Relaxed structures from a DFT study of these cases:
- an O vacancy with 2 N in place of 2 O beside it near the interface of amorphous HfO2 on amorphous In2O3
- an O vacancy near the interface of amorphous HfO2 on amorphous In2O3

They can include metastable forms and reference structures, such as a clean host or a free molecule. Learned potentials proposed many of the starting structures, and made any amorphous part.

A periodic cell (Hf40In52N2O155, charge +3, net moment 1 μB), relaxed in r2SCAN:
249
Lattice="11 0 0 0 11 0 0 0 26.2338" pbc="T T T"
O 10.881 9.487 0.018
Hf 5.502 5.495 0.309
O 9.504 7.184 0.346
Hf 7.695 8.142 0.257
O 5.804 9.477 0.264
O 1.052 0.836 0.531
O 10.915 4.57 0.459
O 3.815 6.462 0.532
In 9.794 0.207 0.647
O 7.697 0.858 0.739
In 1.734 5.701 0.716
O 2.679 3.688 0.974
O 2.786 9.707 1.107
In 5.688 0.351 1.387
In 0.734 2.872 1.353
In 4.278 8.295 1.421
O 3.751 1.296 1.576
O 6.427 7.218 1.646
O 8.645 9.377 1.685
O 9.882 1.976 1.87
In 10.705 8.365 1.925
In 7.904 2.859 2.023
O 5.531 4.627 2.082
O 1.518 7.342 2.132
In 2.108 0.172 2.442
O 6.07 2.036 2.624
In 4.157 3.087 2.682
O 1.006 4.836 2.885
O 8.169 4.692 3.141
O 0.176 10.23 3.077
O 5.593 10.181 3.229
O 1.347 1.989 3.262
In 7.461 9.21 3.344
In 6.354 6.007 3.441
O 4.259 7.484 3.42
In 10.11 5.37 3.561
O 9.999 7.478 3.745
In 2.338 6.482 3.828
In 10.28 1.443 3.9
O 8.241 1.963 4.048
O 3.476 4.535 4.175
In 6.319 0.964 4.537
O 7.122 7.599 4.503
O 2.675 10.569 4.47
O 4.321 2.019 4.625
In 1.55 3.631 4.631
O 10.401 3.467 4.747
In 4.228 9.066 4.843
In 0.792 9.621 5.04
O 7.867 10.433 4.961
In 8.2 3.681 5.302
O 2.227 8.079 5.327
O 6.319 5.062 5.379
O 1.284 5.609 5.586
In 8.923 7.555 5.631
O 10.716 0.495 5.688
O 9.184 5.525 5.671
In 4.742 3.732 5.809
In 3.197 0.894 6.085
O 6.676 2.461 6.143
O 5.103 10.71 6.136
O 1.836 2.585 6.422
O 10.354 8.904 6.481
O 4.597 7.926 6.643
In 8.998 10.6 6.649
In 10.741 4.932 6.944
In 2.609 6.739 7.017
In 5.995 6.364 7.071
O 7.531 7.918 7.181
O 4.17 5.202 7.314
In 0.337 1.607 7.517
O 4.212 2.34 7.453
O 9.724 3.118 7.504
O 1.893 10.884 7.531
In 6.047 1.404 7.792
In 5.755 9.363 7.82
O 1.535 5.003 8.146
O 7.435 10.805 8.074
O 10.039 6.427 8.303
O 10.15 0.105 8.394
In 2.96 3.609 8.531
In 0.344 9.256 8.513
O 7.253 5.212 8.553
O 1.723 7.696 8.663
In 8.216 7.172 9.045
O 4.78 10.989 8.957
O 5.886 7.75 9.168
In 8.732 3.554 9.326
O 1.54 2.138 9.375
In 2.717 0.305 9.473
O 6.704 2.45 9.507
In 0.641 6.066 9.68
O 9.499 8.859 9.671
In 8.688 10.854 9.987
In 6.004 4.545 10.082
O 10.424 4.407 10.19
O 4.097 3.874 10.26
O 1.293 10.042 10.314
O 9.366 1.827 10.636
In 5.653 0.951 10.753
O 6.77 10.154 10.903
In 0.385 2.784 11.082
O 7.81 7.243 11.17
In 5.75 8.159 11.199
O 3.667 0.829 11.29
O 7.751 4.332 11.286
O 1.734 4.859 11.431
O 0.394 7.247 11.416
O 5.502 5.936 11.677
In 9.554 8.24 11.727
In 1.904 8.708 11.724
In 3.67 4.986 12.083
O 9.114 10.236 12.16
In 8.372 2.692 12.398
N 3.822 8.211 12.377
O 6.724 1.422 12.462
O 1.084 1.633 12.817
In 0.218 5.479 12.788
In 7.534 5.842 12.78
O 10.292 3.652 12.862
In 3.157 1.779 13.009
In 7.17 10.519 13.154
O 4.415 3.372 13.275
O 9.453 6.804 13.347
O 6.238 8.71 13.274
O 0.705 9.23 13.429
In 10.392 10.844 13.658
O 9.338 1.62 13.997
O 3.997 5.891 14.139
O 4.325 0.417 14.202
O 7.29 3.762 14.158
O 1.567 4.056 14.26
O 0.876 6.499 14.461
Hf 4.853 7.86 14.504
Hf 0.228 2.664 14.629
O 6.501 6.28 14.569
Hf 5.366 4.306 14.863
O 9.139 9.377 14.896
N 4.031 10.13 14.963
O 7.135 0.407 15.141
Hf 10.358 7.712 15.075
In 1.974 9.905 15.083
O 0.645 0.52 15.23
Hf 2.394 5.554 15.469
Hf 8.039 2.325 15.551
O 9.739 3.701 15.635
O 3.59 3.895 15.955
O 5.949 2.621 16.146
O 3.28 7.488 16.092
O 5.955 8.346 16.078
O 0.904 8.484 16.07
Hf 5.104 0.658 16.163
O 9.193 6.474 16.199
O 9.269 1.057 16.59
O 0.943 2.506 16.605
Hf 7.123 6.896 16.581
Hf 8.306 10.271 16.624
O 5.723 5.332 16.732
Hf 9.411 4.717 17.315
O 1.714 5.176 17.314
O 3.681 1.161 17.424
O 10.222 9.889 17.358
O 6.292 10.674 17.393
Hf 0.21 0.706 17.468
O 8.043 3.25 17.465
Hf 2.585 3.169 17.617
Hf 2.213 8.2 17.686
O 8.041 8.424 17.681
O 1.78 10.261 17.773
Hf 6.272 3.994 18.064
O 7.676 5.637 18.282
O 0.426 7.385 18.268
O 4.447 3.346 18.565
O 10.616 4.392 18.801
O 1.587 1.627 18.924
O 8.338 10.488 18.88
Hf 9.906 8.654 18.952
O 10.162 1.484 19.097
Hf 6.513 9.689 19.134
O 2.923 6.617 19.25
O 3.414 9.086 19.178
Hf 3.02 0.139 19.335
O 5.898 7.798 19.336
Hf 1.089 5.787 19.466
O 2.167 3.936 19.595
O 5.055 10.904 19.817
O 9.002 7.219 19.991
O 6.123 4.465 20.1
Hf 0.279 2.867 20.152
Hf 7.142 6.393 20.302
O 10.448 9.921 20.375
Hf 8.937 0.608 20.479
Hf 4.122 3.576 20.546
Hf 4.005 7.644 20.526
O 7.222 1.803 20.64
O 0.475 7.428 20.741
O 3.642 1.663 20.838
O 7.125 10.172 21.099
O 1.98 10.668 21.131
O 0.279 4.87 21.199
O 8.46 5.096 21.307
O 9.619 2.462 21.369
O 5.451 6.675 21.517
Hf 5.667 0.754 21.596
Hf 0.842 9.103 21.818
Hf 7.474 3.476 21.881
O 3.234 4.751 21.898
Hf 9.879 6.522 21.924
O 1.131 2.435 21.967
O 2.779 8.011 22.045
O 7.793 7.536 22.073
O 5.387 2.821 22.173
O 9.258 0.118 22.427
O 9.992 8.51 22.715
O 4.264 10.844 22.7
Hf 2.507 1.017 22.772
Hf 8.031 9.529 22.924
Hf 1.338 4.401 23.023
O 6.452 4.791 23.174
O 0.643 6.399 23.231
Hf 10.248 1.73 23.309
O 6.768 0.321 23.522
Hf 6.468 6.798 23.455
O 8.242 2.798 23.563
Hf 4.432 4.387 23.603
O 0.816 0.482 23.707
O 6.145 8.824 23.663
O 2.998 2.799 23.757
O 1.161 8.957 23.874
O 10.813 3.585 24.034
O 9.213 6.239 23.96
O 4.562 6.418 24.021
Hf 2.6 7.258 24.063
O 2.531 5.178 24.461
Hf 5.007 10.277 24.559
O 3.125 0.431 24.825
Hf 10.453 7.837 24.76
O 8.551 8.994 24.842
O 3.506 8.894 24.937
O 9.365 1.094 25.034
Hf 7.422 1.74 25.117
In 9.392 4.644 25.301
O 4.97 3.871 25.491
O 6.89 6.537 25.458
O 5.461 1.122 25.575
O 1.245 7.274 25.646
Hf 1.782 10.096 25.561
In 3.53 2.245 25.854
O 7.819 3.561 26.195

A periodic cell (Hf40In52N2O155, charge +3, net moment 1 μB), relaxed in r2SCAN:
249
Lattice="11 0 0 0 11 0 0 0 26.2338" pbc="T T T"
O 10.822 9.481 0.09
O 0.055 4.486 0.19
Hf 5.258 5.472 0.268
O 5.789 9.497 0.262
O 9.5 7.207 0.409
Hf 7.739 8.204 0.418
O 1.041 0.789 0.547
In 9.769 0.259 0.557
O 7.686 0.816 0.602
O 3.688 6.582 0.647
In 1.609 5.751 0.94
O 2.766 3.703 0.972
O 2.757 9.602 1.276
In 5.718 0.379 1.371
In 0.741 2.884 1.367
O 3.743 1.251 1.568
In 4.405 8.351 1.597
O 9.875 1.964 1.811
O 8.657 9.499 1.756
In 7.945 2.928 2.019
O 6.511 7.548 1.973
O 5.493 4.773 2.085
In 10.63 8.487 2.109
O 1.27 7.262 2.432
In 2.144 0.16 2.543
O 6.071 2.124 2.506
In 4.145 3.136 2.651
O 0.851 4.645 2.704
O 8.244 4.738 3.106
O 5.636 10.219 3.216
O 1.348 1.951 3.276
O 0.231 10.243 3.267
In 7.449 9.088 3.43
In 6.543 5.982 3.482
O 4.154 7.609 3.554
In 10.172 5.437 3.711
O 9.585 7.511 3.695
In 10.245 1.351 3.851
O 8.215 1.939 3.971
In 2.355 6.595 4.078
O 3.366 4.599 4.193
In 6.348 0.98 4.48
O 2.765 10.56 4.518
O 4.338 2.106 4.551
In 1.455 3.638 4.592
O 10.329 3.384 4.655
O 6.927 7.6 4.763
In 4.349 9.142 4.965
O 7.911 10.409 4.96
O 0.849 5.625 5.279
In 0.931 9.781 5.334
In 8.309 3.586 5.414
O 6.378 5.008 5.378
O 2.239 8.084 5.645
O 10.671 0.559 5.723
In 8.89 7.58 5.706
In 4.736 3.81 5.763
O 9.122 5.532 5.796
In 3.236 1.015 6.04
O 6.707 2.424 6.101
O 5.171 10.842 6.1
O 1.811 2.703 6.438
O 10.367 8.908 6.525
In 8.98 10.611 6.675
O 4.695 8.043 6.763
In 6.106 6.38 7.039
In 10.732 5.04 7.063
O 4.222 5.311 7.249
O 7.621 7.955 7.326
O 1.907 10.938 7.339
O 4.231 2.433 7.398
O 9.661 3.133 7.386
In 2.844 6.984 7.373
In 0.312 1.627 7.517
In 6.013 1.365 7.697
In 5.87 9.332 7.996
O 1.617 5.236 8.054
O 7.433 10.814 8.125
O 10.139 0.07 8.392
In 2.93 3.686 8.441
O 10.188 6.625 8.404
O 7.308 5.163 8.549
In 0.153 9.072 8.59
O 4.728 10.958 8.856
O 1.807 7.771 9.016
In 8.255 7.077 9.149
O 5.86 7.57 9.145
O 1.578 2.178 9.306
In 8.71 3.416 9.29
In 2.671 0.313 9.356
O 6.628 2.412 9.44
O 10.54 4.233 9.838
In 0.694 5.993 9.848
O 9.447 8.828 9.836
In 6.02 4.481 10.098
In 8.71 10.789 10.062
O 4.004 4.157 10.163
O 1.179 10.157 10.159
In 5.669 0.861 10.631
O 9.376 1.739 10.618
O 6.706 10.04 10.829
In 0.49 2.872 11.11
O 3.687 0.819 11.173
O 7.85 4.199 11.187
O 7.767 7.147 11.2
In 5.71 7.907 11.173
In 1.853 8.689 11.402
O 1.593 4.841 11.546
O 0.299 7.223 11.541
N 3.568 7.527 11.549
O 5.675 5.728 11.811
In 9.444 8.115 11.937
In 3.606 5.285 12.013
O 8.945 10.105 12.311
O 6.669 1.382 12.385
In 8.407 2.578 12.363
O 1.312 1.806 12.838
O 10.308 3.613 12.821
In 7.575 5.621 12.836
In 3.375 1.81 12.9
In 0.146 5.548 13.089
O 0.99 9.582 13.102
In 6.931 10.448 13.084
O 4.366 3.534 13.224
O 5.879 8.664 13.152
O 9.327 6.583 13.388
In 10.301 10.637 13.787
O 9.376 1.497 13.934
O 4.552 0.286 14.089
O 7.296 3.67 14.102
O 3.978 6.025 14.161
O 1.436 4.226 14.384
Hf 0.276 2.607 14.554
O 6.483 6.186 14.696
In 2.105 10.04 14.749
Hf 5.385 4.283 14.84
Hf 5.101 7.821 14.776
O 0.722 6.605 14.856
N 4.149 10.053 14.929
O 9.387 9.178 15.013
O 7.153 0.181 15.112
O 0.663 0.509 15.224
Hf 8.031 2.127 15.484
Hf 2.427 5.649 15.478
O 9.698 3.4 15.614
O 3.59 3.929 15.932
O 5.906 2.482 15.989
Hf 10.465 7.782 16.006
O 6.57 8.438 15.957
O 1.261 8.737 16.033
Hf 5.167 0.546 16.137
O 9.2 5.999 16.208
O 3.562 7.511 16.224
O 9.227 0.818 16.548
O 0.987 2.518 16.592
Hf 8.267 10.024 16.661
O 5.809 5.162 16.806
Hf 7.305 6.73 16.768
O 3.645 1.082 17.3
Hf 9.396 4.386 17.324
Hf 0.227 0.668 17.426
O 7.952 2.959 17.434
O 1.916 5.278 17.406
O 8.79 8.073 17.352
O 10.331 9.824 17.402
O 6.283 10.59 17.481
Hf 2.598 3.255 17.568
Hf 2.41 8.339 17.652
O 0.41 7.393 18.032
Hf 6.295 3.848 18.127
O 1.714 10.263 18.062
O 7.815 5.314 18.41
O 6.527 7.564 18.541
O 4.449 3.144 18.599
O 3.962 9.249 18.718
O 10.733 4.393 18.756
O 1.614 1.707 18.945
O 8.259 10.089 18.897
O 10.128 1.499 18.997
Hf 10.037 8.663 19.099
Hf 3.12 0.272 19.173
Hf 6.238 9.509 19.227
Hf 1.111 5.888 19.399
O 2.751 7.088 19.391
O 2.221 4.059 19.594
O 5.04 0.01 19.932
O 8.897 7.321 20.013
Hf 0.281 2.902 20.088
O 5.95 4.602 20.114
Hf 7.048 6.508 20.233
Hf 8.851 0.553 20.345
O 7.164 1.882 20.546
Hf 4.061 3.598 20.538
O 10.456 10.11 20.46
O 0.32 7.611 20.646
O 5.486 7.924 20.737
Hf 3.582 8.359 20.676
O 2.355 10.078 20.824
O 3.53 1.677 20.929
O 7.079 10.213 21.086
O 0.29 5.014 21.156
O 8.456 5.141 21.206
O 9.603 2.455 21.252
Hf 5.699 0.8 21.651
Hf 7.416 3.565 21.77
O 1.144 2.567 21.928
O 3.232 4.801 21.899
Hf 9.781 6.582 21.887
Hf 0.744 9.29 21.988
O 7.693 7.507 22.113
O 5.369 2.863 22.205
O 9.055 0.195 22.337
O 2.557 7.89 22.299
Hf 2.559 1.123 22.749
O 4.236 10.865 22.716
O 6.307 5.094 22.811
O 9.901 8.554 22.759
O 0.731 0.263 22.879
Hf 7.941 9.543 22.896
Hf 1.26 4.492 22.976
Hf 10.202 1.722 23.107
O 0.381 6.386 23.371
O 6.728 0.273 23.534
O 8.116 2.854 23.459
Hf 4.407 4.466 23.56
O 6.079 8.772 23.672
O 2.971 2.806 23.788
Hf 6.711 6.808 23.775
O 10.719 3.564 23.868
O 8.915 6.225 23.992
O 1.064 8.98 24.051
O 4.691 6.411 24.242
Hf 2.59 7.276 24.257
O 2.541 5.225 24.369
Hf 4.973 10.236 24.57
O 2.89 0.406 24.783
Hf 10.39 7.813 24.829
O 8.418 8.881 24.844
O 9.385 1.099 24.88
O 3.504 8.906 25.04
Hf 7.393 1.739 25.056
In 9.402 4.575 25.233
O 4.992 3.835 25.409
O 5.388 1.105 25.515
In 3.501 2.201 25.849
O 6.844 6.506 25.798
O 1.21 7.281 25.775
Hf 1.783 10.003 25.789
O 7.867 3.489 26.147

A periodic cell (Hf40In52N2O155, charge +2, net moment 2 μB), relaxed in r2SCAN:
249
Lattice="11 0 0 0 11 0 0 0 26.2338" pbc="T T T"
O 10.876 9.485 0.099
Hf 5.528 5.485 0.349
Hf 7.682 8.164 0.276
O 5.789 9.488 0.274
O 10.901 4.525 0.443
O 9.465 7.215 0.389
O 1.042 0.818 0.522
O 3.827 6.45 0.49
In 9.755 0.209 0.595
O 7.674 0.852 0.657
In 1.709 5.681 0.779
O 2.67 3.681 0.96
O 2.82 9.682 1.197
In 5.665 0.356 1.362
In 0.72 2.847 1.353
In 4.317 8.26 1.448
O 3.72 1.297 1.549
O 6.42 7.195 1.652
O 8.613 9.41 1.701
O 9.855 1.942 1.849
In 7.896 2.882 2.022
In 10.685 8.371 1.976
O 5.506 4.62 2.119
O 1.513 7.346 2.166
In 2.106 0.178 2.483
O 6.058 2.027 2.584
In 4.123 3.08 2.681
O 1.001 4.837 2.882
O 8.155 4.71 3.111
O 0.179 10.231 3.128
O 5.559 10.177 3.209
O 1.337 1.992 3.258
O 4.242 7.466 3.436
In 7.427 9.22 3.351
In 6.373 5.978 3.477
In 10.09 5.328 3.565
O 9.989 7.432 3.741
In 10.246 1.402 3.88
In 2.309 6.49 3.88
O 8.216 1.988 4.039
O 3.447 4.532 4.187
In 6.302 0.981 4.512
O 7.13 7.596 4.49
O 2.681 10.577 4.478
O 4.306 2.034 4.612
O 10.384 3.429 4.682
In 1.517 3.636 4.653
In 4.207 9.064 4.837
O 7.859 10.465 4.93
In 0.812 9.67 5.115
In 8.258 3.618 5.424
O 6.333 5.059 5.418
O 2.203 8.084 5.374
O 1.261 5.599 5.63
In 8.942 7.518 5.606
O 10.674 0.504 5.693
O 9.22 5.488 5.702
In 4.734 3.749 5.817
In 3.18 0.921 6.085
O 6.646 2.447 6.133
O 5.1 10.729 6.1
O 1.789 2.604 6.445
O 10.346 8.893 6.476
O 4.593 7.916 6.598
In 8.959 10.57 6.644
In 10.735 4.937 7.059
In 5.981 6.355 7.121
In 2.584 6.745 7.086
O 7.588 7.9 7.139
O 4.144 5.198 7.334
O 4.187 2.346 7.448
O 9.625 3.104 7.445
In 0.3 1.587 7.536
O 1.884 10.896 7.468
In 6.003 1.349 7.746
In 5.764 9.346 7.748
O 7.404 10.774 8.052
O 1.525 5.045 8.22
O 10.111 6.513 8.336
O 10.107 0.066 8.368
In 2.92 3.599 8.548
In 0.247 9.163 8.518
O 7.218 5.144 8.584
O 1.725 7.699 8.769
O 4.751 10.917 8.912
In 8.233 7.125 9.006
O 5.901 7.679 9.002
In 2.689 0.3 9.445
O 1.503 2.134 9.366
In 8.623 3.443 9.358
O 6.612 2.398 9.46
In 0.611 6.035 9.83
O 9.483 8.806 9.76
O 10.365 4.318 10.041
In 8.771 10.79 10.05
In 5.873 4.481 10.087
O 1.132 10.167 10.203
O 3.935 3.904 10.342
In 5.696 0.837 10.686
O 9.322 1.756 10.667
O 6.867 10.084 10.848
In 5.837 8.127 11.032
In 0.407 2.866 11.13
O 7.713 7.136 11.062
N 3.702 8.491 11.116
O 3.714 0.788 11.25
O 7.584 4.142 11.309
O 1.562 4.933 11.53
O 5.375 6.03 11.517
O 0.3 7.281 11.555
In 1.693 8.802 11.602
In 9.378 8.067 11.864
In 3.522 5.289 12.158
O 9.103 10.068 12.353
O 6.664 1.32 12.456
In 8.385 2.571 12.491
In 7.333 5.683 12.724
O 1.33 1.876 12.821
In 3.395 2.05 12.824
O 10.278 3.58 12.86
In 0.042 5.512 13.069
O 5.777 8.796 13.101
In 7.101 10.41 13.139
O 4.47 3.738 13.233
O 9.166 6.484 13.197
O 1.221 9.602 13.389
O 3.339 6.701 13.796
In 10.418 10.571 13.913
O 9.493 1.462 14.032
O 7.38 3.478 14.237
O 6.026 5.96 14.348
O 3.993 0.912 14.437
O 1.461 4.297 14.388
Hf 0.366 2.63 14.598
Hf 4.964 7.797 14.712
O 0.456 6.604 14.769
In 2.513 10.399 14.78
Hf 5.496 4.075 14.994
O 7.199 0.193 15.126
O 9.432 9.126 15.069
O 0.77 0.415 15.3
Hf 2.294 5.892 15.512
Hf 8.201 2.132 15.646
O 9.84 3.48 15.695
O 6.659 8.279 15.756
N 4.086 9.512 15.795
O 3.66 4.073 15.903
Hf 5.129 0.49 16.116
O 8.97 6.131 16.099
Hf 10.473 7.687 16.149
O 6.095 2.412 16.273
O 4.037 6.896 16.373
O 1.577 7.822 16.465
O 9.38 0.726 16.615
O 1.144 2.396 16.558
Hf 8.328 10.013 16.637
O 6.12 5.056 16.768
Hf 7.222 6.833 16.939
Hf 9.51 4.622 17.336
O 1.735 5.108 17.312
O 3.811 1.131 17.412
Hf 3.165 8.446 17.387
O 10.602 9.608 17.374
O 6.361 10.452 17.41
Hf 0.426 0.562 17.451
Hf 2.698 3.265 17.509
O 8.678 8.163 17.482
O 8.232 3.027 17.557
O 2.033 10.191 17.966
O 10.738 6.776 18.065
Hf 6.485 3.779 18.185
O 7.899 5.385 18.516
O 4.543 3.328 18.552
O 10.761 4.193 18.775
O 6.422 7.636 18.777
O 1.722 1.644 18.91
O 8.374 10.196 18.9
O 10.29 1.36 19.039
Hf 10.075 8.604 19.123
O 2.85 6.877 19.152
O 4.165 9.161 19.235
Hf 6.367 9.676 19.229
Hf 3.201 0.263 19.296
Hf 1.092 5.822 19.256
O 2.276 4.002 19.55
O 5.236 0.283 19.748
Hf 0.388 2.816 20.063
O 8.944 7.368 20.139
O 6.126 4.487 20.185
Hf 7.18 6.411 20.305
Hf 8.976 0.578 20.38
Hf 4.132 3.642 20.494
O 0.467 7.662 20.513
O 10.484 10.07 20.484
O 7.292 1.88 20.614
Hf 3.755 7.765 20.641
O 3.657 1.748 20.911
O 2.2 10.584 21.016
O 0.343 5.008 21.108
O 7.05 10.172 21.132
O 9.716 2.431 21.284
O 8.545 5.138 21.321
O 5.444 7.062 21.267
Hf 5.732 0.86 21.626
Hf 7.488 3.555 21.848
O 1.228 2.545 21.928
O 3.289 4.862 21.856
Hf 9.931 6.584 21.9
Hf 0.822 9.349 21.936
O 5.439 2.86 22.233
O 7.773 7.541 22.178
O 2.623 8.126 22.174
O 9.112 0.201 22.382
Hf 2.555 1.054 22.66
O 9.983 8.561 22.74
O 4.311 10.888 22.686
Hf 1.352 4.465 22.918
Hf 8.02 9.56 22.93
O 6.404 4.952 23.011
O 0.72 0.299 23.093
Hf 10.254 1.745 23.181
O 0.694 6.475 23.156
O 8.257 2.893 23.547
Hf 6.373 6.904 23.472
O 6.777 0.374 23.561
Hf 4.426 4.421 23.569
O 3.058 2.798 23.724
O 6.117 8.915 23.68
O 4.463 6.5 23.843
O 10.86 3.577 23.95
O 9.315 6.237 23.986
O 1.101 8.988 24.028
Hf 2.522 7.261 24.118
O 2.517 5.171 24.421
Hf 4.95 10.311 24.553
O 2.954 0.433 24.755
Hf 10.413 7.855 24.797
O 8.54 9.032 24.87
O 9.405 1.135 24.966
O 3.5 8.902 24.995
Hf 7.422 1.752 25.07
In 9.422 4.568 25.23
O 6.828 6.59 25.426
O 4.991 3.927 25.456
O 5.394 1.149 25.551
O 1.185 7.213 25.698
Hf 1.81 10.041 25.703
In 3.507 2.262 25.808
O 7.805 3.58 26.187

A periodic cell (Hf40In52N2O155, charge -1, net moment 1 μB), relaxed in r2SCAN:
249
Lattice="11 0 0 0 11 0 0 0 26.2338" pbc="T T T"
O 10.868 9.507 -0.001
Hf 7.694 8.156 0.22
O 5.801 9.486 0.247
Hf 5.563 5.516 0.342
O 9.494 7.178 0.272
O 10.97 4.588 0.405
O 1.039 0.857 0.545
O 3.869 6.485 0.495
In 9.809 0.25 0.626
In 1.777 5.726 0.617
O 7.705 0.877 0.725
O 2.692 3.715 0.985
O 2.771 9.709 1.085
In 5.697 0.369 1.385
In 0.737 2.931 1.415
In 4.28 8.314 1.428
O 3.745 1.304 1.582
O 6.474 7.196 1.623
O 8.649 9.376 1.646
O 9.871 2.011 1.866
In 10.703 8.361 1.917
In 7.902 2.913 2.049
O 5.534 4.641 2.111
O 1.51 7.306 2.086
In 2.096 0.175 2.437
O 6.07 2.055 2.604
In 4.147 3.102 2.697
O 0.987 4.811 2.887
O 8.205 4.778 3.016
O 0.175 10.217 3.069
O 5.61 10.178 3.188
O 1.344 1.985 3.278
In 7.485 9.214 3.327
O 4.237 7.501 3.393
In 6.435 5.976 3.469
In 10.108 5.362 3.614
O 9.961 7.477 3.718
In 2.321 6.477 3.821
In 10.249 1.439 3.893
O 8.216 2.029 4.064
O 3.459 4.54 4.181
O 2.69 10.564 4.437
In 6.32 0.97 4.532
O 7.105 7.623 4.5
O 4.327 2.027 4.614
O 10.383 3.444 4.713
In 1.523 3.647 4.664
In 4.228 9.051 4.85
O 7.901 10.47 4.912
In 0.806 9.655 5.074
O 2.215 8.073 5.317
O 6.375 5.032 5.412
In 8.279 3.6 5.518
O 1.224 5.619 5.591
In 8.907 7.544 5.636
O 10.683 0.495 5.674
O 9.209 5.516 5.697
In 4.762 3.728 5.813
In 3.186 0.903 6.062
O 5.109 10.706 6.108
O 6.653 2.413 6.176
O 1.807 2.595 6.427
O 10.345 8.889 6.468
O 4.592 7.902 6.629
In 8.973 10.573 6.657
In 2.582 6.737 7.037
In 10.72 4.97 7.071
In 5.968 6.317 7.16
O 7.535 7.878 7.194
O 4.128 5.184 7.256
O 9.597 3.109 7.405
O 1.884 10.896 7.44
In 0.317 1.588 7.52
O 4.185 2.325 7.457
In 5.989 1.321 7.787
In 5.744 9.3 7.837
O 7.408 10.75 8.079
O 1.524 5.039 8.177
O 10.129 0.079 8.374
O 10.083 6.505 8.375
In 2.939 3.618 8.53
In 0.282 9.157 8.524
O 7.225 5.136 8.586
O 1.739 7.666 8.713
O 4.736 10.896 8.936
In 8.201 7.128 9.079
O 5.848 7.647 9.132
O 1.507 2.151 9.342
In 8.65 3.43 9.331
In 2.685 0.33 9.422
O 6.585 2.383 9.509
O 9.496 8.829 9.713
In 0.656 6.015 9.826
O 10.427 4.282 9.957
In 8.705 10.776 10.027
O 3.942 4.21 10.232
In 5.953 4.448 10.16
O 1.294 10.037 10.183
O 9.313 1.744 10.635
In 5.644 0.83 10.741
O 6.762 10.055 10.885
In 0.378 2.868 11.121
O 7.779 7.236 11.14
O 3.658 0.963 11.213
O 7.773 4.173 11.248
In 5.666 8.014 11.21
O 0.413 7.268 11.507
In 2.033 8.671 11.516
O 1.596 4.859 11.585
O 5.683 5.845 11.722
In 9.538 8.114 11.804
In 3.598 5.529 12.058
N 3.728 7.748 12.181
O 9.103 10.105 12.242
In 8.364 2.575 12.443
O 6.665 1.329 12.472
In 7.579 5.713 12.734
O 1.173 1.79 12.778
In 3.21 2.159 12.824
O 10.232 3.62 12.885
O 4.451 3.712 13.095
In 0.18 5.526 13.107
O 1.101 9.677 13.105
In 7.163 10.415 13.105
O 9.381 6.592 13.263
O 6.079 8.699 13.28
In 10.37 10.581 13.821
O 9.324 1.429 13.987
O 7.272 3.578 14.184
O 4 5.943 14.295
O 3.759 0.998 14.441
O 1.433 4.137 14.373
In 2.353 10.37 14.544
Hf 0.229 2.559 14.57
O 6.529 6.137 14.568
Hf 4.943 7.837 14.675
Hf 5.362 4.257 14.823
O 0.763 6.584 14.889
O 9.296 9.15 14.985
O 7.034 0.204 15.108
O 0.637 0.5 15.229
Hf 7.995 2.105 15.566
Hf 2.416 5.547 15.58
N 4.054 9.608 15.604
O 9.694 3.379 15.66
O 1.323 8.861 15.894
O 3.587 3.827 15.951
Hf 10.571 7.832 16.009
O 6.425 8.321 16.011
Hf 4.973 0.574 16.053
O 9.229 6.037 16.064
O 5.923 2.502 16.158
Hf 7.329 6.648 16.478
O 3.493 7.084 16.483
O 9.171 0.764 16.602
O 0.947 2.416 16.614
Hf 8.193 9.985 16.625
O 5.804 5.211 16.734
Hf 2.892 8.829 17.104
Hf 9.429 4.47 17.293
O 10.315 9.709 17.305
Hf 0.211 0.606 17.44
O 1.735 5.007 17.394
O 8.592 8.06 17.395
O 6.243 10.616 17.411
O 3.642 1.021 17.47
O 8.017 3.039 17.502
Hf 2.583 3.092 17.598
O 0.209 7.178 17.924
Hf 6.271 3.856 18.045
O 1.657 10.253 18.167
O 7.743 5.476 18.292
O 4.437 3.239 18.584
O 10.636 4.323 18.815
O 8.271 10.16 18.886
O 10.129 1.436 19.044
O 1.562 1.653 18.956
Hf 10.038 8.573 19.007
O 3.82 9.184 19.065
O 6.052 7.803 19.25
Hf 6.272 9.785 19.197
Hf 1.147 5.813 19.266
Hf 2.987 0.228 19.417
O 3.054 6.38 19.487
O 2.153 3.904 19.625
O 5.031 0.183 19.882
O 9.015 7.193 19.998
Hf 0.266 2.87 20.124
O 6.114 4.447 20.089
Hf 7.162 6.367 20.209
Hf 8.913 0.546 20.411
O 10.437 9.99 20.402
Hf 4.06 3.653 20.524
O 0.476 7.57 20.463
Hf 4.038 7.659 20.462
O 7.224 1.816 20.632
O 3.537 1.78 20.96
O 0.293 4.96 21.142
O 7.042 10.229 21.125
O 1.977 10.704 21.196
O 9.598 2.455 21.312
O 8.462 5.118 21.325
O 5.471 6.688 21.443
Hf 5.66 0.856 21.675
Hf 7.46 3.501 21.844
Hf 0.848 9.125 21.76
Hf 9.896 6.534 21.852
O 1.076 2.488 22.006
O 3.204 4.758 21.958
O 2.785 8.076 21.964
O 7.782 7.58 22.054
O 5.385 2.876 22.201
O 9.214 0.159 22.395
O 9.997 8.533 22.653
O 4.248 10.9 22.727
Hf 2.481 1.079 22.814
Hf 8.014 9.552 22.891
Hf 1.316 4.465 22.975
O 0.706 6.522 23.091
O 6.445 4.828 23.175
Hf 10.22 1.794 23.267
Hf 6.43 6.834 23.383
O 8.209 2.8 23.523
O 6.759 0.35 23.563
Hf 4.423 4.418 23.613
O 6.129 8.859 23.653
O 0.782 0.568 23.756
O 2.994 2.836 23.809
O 1.157 9.036 23.824
O 9.288 6.276 23.911
O 4.514 6.469 23.911
O 10.751 3.678 23.971
Hf 2.589 7.314 23.983
O 2.478 5.238 24.472
Hf 4.999 10.309 24.566
Hf 10.449 7.898 24.701
O 8.559 9.032 24.806
O 3.116 0.46 24.851
O 3.492 8.926 24.898
O 9.362 1.156 25.024
Hf 7.423 1.786 25.12
In 9.398 4.732 25.321
O 6.875 6.575 25.395
O 4.968 3.925 25.504
O 5.455 1.163 25.588
O 1.238 7.328 25.582
Hf 1.768 10.119 25.551
In 3.53 2.275 25.877
O 7.813 3.622 26.185
